Relaxed surfaces of Pd2Ge (P-62m)

Miller indices refer to the conventional cell with roughly a = 6.7 Å, c = 3.4 Å. A slab's termination, or an adsorbate's site, needn't be the most stable one. Unless it was free, the lattice is the bulk crystal's, which may come from another functional.

A (11-21) slab (12 Ge and 24 Pd atoms), relaxed in RPBE with the first 18 atoms held:
36
Lattice="7.6756 0 0 -1.3797 7.5506 0 0 0 22.8749" pbc="T T F"
Ge 2.458 2.948 9.596
Pd 0.83 0.996 9.684
Pd 5.282 6.334 10.124
Pd 4.895 3.404 10.166
Pd 2.469 5.427 10.166
Pd 3.643 0.756 10.56
Pd 0.089 3.719 10.56
Ge 6.296 1.414 10.824
Ge 0.259 6.448 10.824
Pd 2.469 2.961 12.139
Ge 4.097 4.913 12.051
Pd 0.624 0.749 12.579
Pd 6.534 5.369 12.621
Pd 4.108 7.392 12.621
Pd 5.282 2.721 13.015
Pd 1.727 5.685 13.015
Ge 3.278 0.862 13.279
Ge 0.259 3.379 13.279
Ge 0.733 0.879 7.128
Pd 5.466 6.555 7.318
Pd 3.133 1.401 7.729
Pd 0.815 3.334 7.729
Pd 3.643 4.369 7.784
Pd 6.065 1.616 8.233
Ge 6.251 4.344 8.21
Pd 0.499 6.257 8.233
Ge 3.149 6.93 8.21
Pd 4.004 4.802 14.639
Ge 5.63 6.752 14.788
Pd 7.049 1.675 14.998
Pd 2.163 2.594 15.022
Pd 0.381 7.235 14.998
Pd 4.601 0.025 15.334
Pd -0.803 4.531 15.334
Ge 4.755 2.561 15.566
Ge 1.664 5.138 15.566

A (11-21) slab (12 Ge and 24 Pd atoms), relaxed in RPBE with the first 18 atoms held:
36
Lattice="7.6756 0 0 -1.3797 7.5506 0 0 0 22.8749" pbc="T T F"
Ge 4.755 2.561 6.059
Ge 1.664 5.138 6.059
Pd 4.601 0.025 6.291
Pd -0.803 4.531 6.291
Pd 7.049 1.675 6.627
Pd 2.163 2.594 6.603
Pd 0.381 7.235 6.627
Ge 5.63 6.752 6.837
Pd 4.004 4.802 6.986
Ge 3.278 0.862 8.346
Ge 0.259 3.379 8.346
Pd 5.282 2.721 8.61
Pd 1.727 5.685 8.61
Pd 0.624 0.749 9.046
Pd 6.534 5.369 9.004
Pd 4.108 7.392 9.004
Pd 2.469 2.961 9.486
Ge 4.097 4.913 9.574
Ge 6.256 1.363 10.815
Ge 0.216 6.399 10.815
Pd 3.599 0.704 11.065
Pd 0.045 3.667 11.065
Pd 4.876 3.37 11.452
Pd 2.439 5.402 11.452
Pd 5.253 6.3 11.452
Pd 0.79 0.947 11.939
Ge 2.423 2.906 12.042
Pd 6.017 1.572 13.395
Ge 6.212 4.286 13.426
Pd 0.465 6.202 13.395
Ge 3.099 6.882 13.426
Pd 3.6 4.317 13.837
Pd 3.087 1.351 13.902
Pd 0.774 3.279 13.902
Pd 5.423 6.504 14.267
Ge 0.688 0.825 14.497

A (11-21) slab with H added as an adsorbate (12 Ge, 1 H and 24 Pd atoms), relaxed in RPBE with the first 18 atoms held:
37
Lattice="7.6756 0 0 -1.3797 7.5506 0 0 0 22.8749" pbc="T T F"
Ge 0.733 0.879 5.878
Pd 5.466 6.555 6.068
Pd 3.133 1.401 6.479
Pd 0.815 3.334 6.479
Pd 3.643 4.369 6.534
Pd 6.065 1.616 6.983
Ge 6.251 4.344 6.96
Pd 0.499 6.257 6.983
Ge 3.149 6.93 6.96
Ge 2.458 2.948 8.346
Pd 0.83 0.996 8.434
Pd 4.895 3.404 8.916
Pd 2.469 5.427 8.916
Pd 5.282 6.334 8.874
Pd 3.643 0.756 9.31
Pd 0.089 3.719 9.31
Ge 6.296 1.414 9.574
Ge 0.259 6.448 9.574
Ge 4.177 5.01 10.768
Pd 2.553 3.062 10.93
Pd 0.686 0.822 11.263
Pd 6.566 5.491 11.458
Pd 4.221 7.446 11.458
Pd 5.428 2.795 11.691
Pd 1.774 5.842 11.691
Ge 3.252 0.89 12.027
Ge 0.291 3.359 12.027
Pd 3.943 4.729 13.322
Ge 5.552 6.659 13.645
Pd 7.063 1.594 13.773
Pd 0.298 7.234 13.773
Pd 2.153 2.582 13.876
Pd 6.845 4.469 14.085
Pd 3.166 7.537 14.085
Ge 4.775 2.532 14.235
Ge 1.632 5.153 14.235
H 1.073 1.286 14.56

A (11-21) slab with H added as an adsorbate (12 Ge, 1 H and 24 Pd atoms), relaxed in RPBE with the first 18 atoms held:
37
Lattice="7.6756 0 0 -1.3797 7.5506 0 0 0 22.8749" pbc="T T F"
Ge 4.755 2.561 6.059
Ge 1.664 5.138 6.059
Pd 4.601 0.025 6.291
Pd -0.803 4.531 6.291
Pd 7.049 1.675 6.627
Pd 2.163 2.594 6.603
Pd 0.381 7.235 6.627
Ge 5.63 6.752 6.837
Pd 4.004 4.802 6.986
Ge 3.278 0.862 8.346
Ge 0.259 3.379 8.346
Pd 5.282 2.721 8.61
Pd 1.727 5.685 8.61
Pd 0.624 0.749 9.046
Pd 6.534 5.369 9.004
Pd 4.108 7.392 9.004
Pd 2.469 2.961 9.486
Ge 4.097 4.913 9.574
Ge 6.273 1.387 10.807
Ge 0.237 6.42 10.807
Pd 3.644 0.736 11.129
Pd 0.069 3.717 11.129
Pd 4.896 3.405 11.45
Pd 2.469 5.429 11.45
Pd 5.278 6.33 11.447
Pd 0.816 0.979 11.922
Ge 2.441 2.928 12.036
Pd 6.042 1.573 13.391
Ge 6.262 4.273 13.421
Pd 0.461 6.226 13.391
Ge 3.078 6.928 13.421
Pd 3.567 4.278 13.9
Pd 3.064 1.403 14.002
Pd 0.83 3.266 14.002
Pd 5.38 6.452 14.259
Ge 0.641 0.769 14.473
H 2.57 3.082 14.834

A (11-21) slab with H added as an adsorbate (12 Ge, 1 H and 24 Pd atoms), relaxed in RPBE with the first 18 atoms held:
37
Lattice="7.6756 0 0 -1.3797 7.5506 0 0 0 22.8749" pbc="T T F"
Ge 4.755 2.561 6.059
Ge 1.664 5.138 6.059
Pd 4.601 0.025 6.291
Pd -0.803 4.531 6.291
Pd 7.049 1.675 6.627
Pd 2.163 2.594 6.603
Pd 0.381 7.235 6.627
Ge 5.63 6.752 6.837
Pd 4.004 4.802 6.986
Ge 3.278 0.862 8.346
Ge 0.259 3.379 8.346
Pd 5.282 2.721 8.61
Pd 1.727 5.685 8.61
Pd 0.624 0.749 9.046
Pd 6.534 5.369 9.004
Pd 4.108 7.392 9.004
Pd 2.469 2.961 9.486
Ge 4.097 4.913 9.574
Ge 6.25 1.364 10.834
Ge 0.175 6.332 10.889
Pd 3.564 0.696 11.038
Pd 0.016 3.58 11.029
Pd 2.421 5.403 11.398
Pd 4.82 3.366 11.514
Pd 5.211 6.299 11.451
Pd 0.805 0.872 11.999
Ge 2.362 2.915 12.024
Ge 3.272 7.071 13.28
Pd 6.158 1.681 13.449
Ge 6.148 4.285 13.48
Pd 0.745 6.287 13.595
Pd 3.228 1.513 13.868
Pd 3.473 4.54 13.86
Pd 0.783 3.39 13.951
Pd 5.58 6.578 14.208
Ge 0.859 0.899 14.538
H 1.69 4.87 14.457

A (11-21) slab (12 Ge and 24 Pd atoms), relaxed in RPBE with the first 18 atoms held:
36
Lattice="7.6756 0 0 -1.3797 7.5506 0 0 0 22.8749" pbc="T T F"
Ge 0.733 0.879 5.878
Pd 5.466 6.555 6.068
Pd 3.133 1.401 6.479
Pd 0.815 3.334 6.479
Pd 3.643 4.369 6.534
Pd 6.065 1.616 6.983
Ge 6.251 4.344 6.96
Pd 0.499 6.257 6.983
Ge 3.149 6.93 6.96
Ge 2.458 2.948 8.346
Pd 0.83 0.996 8.434
Pd 4.895 3.404 8.916
Pd 2.469 5.427 8.916
Pd 5.282 6.334 8.874
Pd 3.643 0.756 9.31
Pd 0.089 3.719 9.31
Ge 6.296 1.414 9.574
Ge 0.259 6.448 9.574
Ge 4.179 5.012 10.776
Pd 2.553 3.062 10.902
Pd 0.709 0.85 11.287
Pd 6.568 5.506 11.45
Pd 4.236 7.451 11.45
Pd 5.403 2.819 11.68
Pd 1.802 5.822 11.68
Ge 3.271 0.896 12.028
Ge 0.294 3.378 12.029
Pd 3.991 4.787 13.344
Pd 7.027 1.63 13.713
Ge 5.597 6.712 13.68
Pd 0.34 7.205 13.713
Pd 2.153 2.583 13.77
Pd 4.557 0.007 14.087
Pd -0.812 4.484 14.087
Ge 4.756 2.549 14.244
Ge 1.652 5.137 14.244

A (11-21) slab with S added as an adsorbate (12 Ge, 24 Pd and 1 S atoms), relaxed in RPBE with the first 18 atoms held:
37
Lattice="7.6756 0 0 -1.3797 7.5506 0 0 0 22.8749" pbc="T T F"
Ge 4.755 2.561 6.059
Ge 1.664 5.138 6.059
Pd 4.601 0.025 6.291
Pd -0.803 4.531 6.291
Pd 7.049 1.675 6.627
Pd 2.163 2.594 6.603
Pd 0.381 7.235 6.627
Ge 5.63 6.752 6.837
Pd 4.004 4.802 6.986
Ge 3.278 0.862 8.346
Ge 0.259 3.379 8.346
Pd 5.282 2.721 8.61
Pd 1.727 5.685 8.61
Pd 0.624 0.749 9.046
Pd 6.534 5.369 9.004
Pd 4.108 7.392 9.004
Pd 2.469 2.961 9.486
Ge 4.097 4.913 9.574
Ge 0.201 6.382 10.829
Ge 6.23 1.334 10.861
Pd 3.519 0.677 11.028
Pd 0.028 3.571 11.013
Pd 2.417 5.349 11.441
Pd 4.866 3.351 11.492
Pd 5.203 6.296 11.462
Pd 0.759 0.911 11.998
Ge 2.386 2.869 12.008
Ge 6.362 4.407 13.303
Ge 3.176 6.902 13.328
Pd 0.619 6.289 13.489
Pd 6.118 1.674 13.569
Pd 0.84 3.317 13.914
Pd 3.54 4.371 13.863
Pd 3.225 1.421 13.966
Pd 5.483 6.508 14.248
Ge 0.8 0.819 14.537
S 4.713 2.836 15.196

A (11-21) slab with S added as an adsorbate (12 Ge, 24 Pd and 1 S atoms), relaxed in RPBE with the first 18 atoms held:
37
Lattice="7.6756 0 0 -1.3797 7.5506 0 0 0 22.8749" pbc="T T F"
Ge 0.733 0.879 5.878
Pd 5.466 6.555 6.068
Pd 3.133 1.401 6.479
Pd 0.815 3.334 6.479
Pd 3.643 4.369 6.534
Pd 6.065 1.616 6.983
Ge 6.251 4.344 6.96
Pd 0.499 6.257 6.983
Ge 3.149 6.93 6.96
Ge 2.458 2.948 8.346
Pd 0.83 0.996 8.434
Pd 4.895 3.404 8.916
Pd 2.469 5.427 8.916
Pd 5.282 6.334 8.874
Pd 3.643 0.756 9.31
Pd 0.089 3.719 9.31
Ge 6.296 1.414 9.574
Ge 0.259 6.448 9.574
Ge 4.152 4.98 10.761
Pd 2.528 3.032 10.97
Pd 0.657 0.788 11.339
Pd 6.544 5.462 11.413
Pd 4.197 7.419 11.413
Pd 5.403 2.756 11.717
Pd 1.74 5.81 11.717
Ge 3.245 0.842 11.98
Ge 0.245 3.344 11.98
Pd 3.992 4.788 13.317
Ge 5.613 6.731 13.525
Pd 7.074 1.694 13.861
Pd 2.189 2.625 13.944
Pd 0.395 7.263 13.861
Pd 4.615 0.048 14.059
Pd -0.782 4.548 14.059
Ge 4.786 2.603 14.26
Ge 1.7 5.176 14.26
S 1.065 1.277 15.512

A (11-21) slab with S added as an adsorbate (12 Ge, 24 Pd and 1 S atoms), relaxed in RPBE with the first 18 atoms held:
37
Lattice="7.6756 0 0 -1.3797 7.5506 0 0 0 22.8749" pbc="T T F"
Ge 4.755 2.561 6.059
Ge 1.664 5.138 6.059
Pd 4.601 0.025 6.291
Pd -0.803 4.531 6.291
Pd 7.049 1.675 6.627
Pd 2.163 2.594 6.603
Pd 0.381 7.235 6.627
Ge 5.63 6.752 6.837
Pd 4.004 4.802 6.986
Ge 3.278 0.862 8.346
Ge 0.259 3.379 8.346
Pd 5.282 2.721 8.61
Pd 1.727 5.685 8.61
Pd 0.624 0.749 9.046
Pd 6.534 5.369 9.004
Pd 4.108 7.392 9.004
Pd 2.469 2.961 9.486
Ge 4.097 4.913 9.574
Ge 6.307 1.413 10.77
Ge 0.256 6.459 10.77
Pd 3.693 0.755 11.151
Pd 0.079 3.768 11.151
Pd 4.922 3.404 11.451
Pd 2.463 5.454 11.451
Pd 5.286 6.34 11.453
Pd 0.849 1.019 11.898
Ge 2.46 2.95 12.021
Pd 6.087 1.597 13.38
Ge 6.27 4.309 13.406
Pd 0.477 6.274 13.38
Ge 3.111 6.942 13.406
Pd 3.637 4.362 13.829
Pd 3.187 1.451 13.941
Pd 0.854 3.396 13.941
Pd 5.392 6.467 14.321
Ge 0.641 0.769 14.47
S 1.787 2.143 15.851
